Relaxed structures: R-3m RbDyS2(10-14) on Pm-3m BaSnO3(110)

2 cells of RbDyS2(10-14) on 3 of BaSnO3(110), with [1-210] along [001]; the film is strained by +2.0% and −2.0% in the plane and +0.4% along its normal. The learned potential PET-MAD placed the film on the substrate, for up to three pairs of terminations. DFT then relaxed up to 6 Å on each side of the interface, with the rest of the substrate held and the rest of the film rigid, and the same atoms of each slab alone.

The strained slab of R-3m RbDyS2(10-14) alone (14 Dy, 14 Rb and 28 S atoms), relaxed in r2SCAN+rVV10:
56
Lattice="4.1233 0 0 0 17.4936 0 0 0 32" pbc="T T F"
Rb 2.066 7.468 6.75
Rb 2.066 16.215 6.749
S 0.002 4.844 6.815
S 0.003 13.591 6.816
S 0.003 1.274 7.257
Dy 2.063 3.153 7.259
S 0.003 10.021 7.257
Dy 2.064 11.899 7.259
S 2.064 3.081 9.873
S 2.064 11.828 9.873
Dy 0.003 1.205 10.005
Rb 0.003 5.653 10.004
Dy 0.003 9.951 10.005
Rb 0.003 14.399 10.004
S 2.064 8.153 10.23
S 2.064 16.9 10.23
S 0.003 1.313 12.763
S 0.003 10.06 12.763
Rb 2.064 3.839 13.007
Dy 2.063 8.214 13.004
Rb 2.064 12.586 13.007
Dy 2.063 16.961 13.004
S 0.001 6.366 13.251
S 0.001 15.113 13.251
S 2.064 8.267 15.757
S 2.064 17.014 15.757
Rb 0.002 2.046 16.002
Dy 0.002 6.421 15.999
Rb 0.002 10.793 16.002
Dy 0.002 15.168 15.999
S 2.062 4.573 16.245
S 2.062 13.32 16.245
S 0.003 6.474 18.752
S 0.003 15.221 18.752
Rb 2.064 0.253 18.996
Dy 2.063 4.628 18.993
Rb 2.064 9 18.996
Dy 2.063 13.375 18.993
S 0.001 2.78 19.24
S 0.001 11.527 19.24
S 2.064 4.691 21.775
S 2.064 13.438 21.775
Dy 0.001 2.884 22.006
Rb 0.004 7.184 22.015
Dy 0.001 11.631 22.006
Rb 0.004 15.931 22.015
S 2.062 1.003 22.132
S 2.062 9.75 22.132
Dy 2.061 0.921 24.763
S 0.003 2.809 24.759
Dy 2.061 9.668 24.763
S 0.003 11.556 24.759
S 0.001 7.979 25.204
S 0.001 16.726 25.204
Rb 2.067 5.363 25.258
Rb 2.067 14.11 25.258
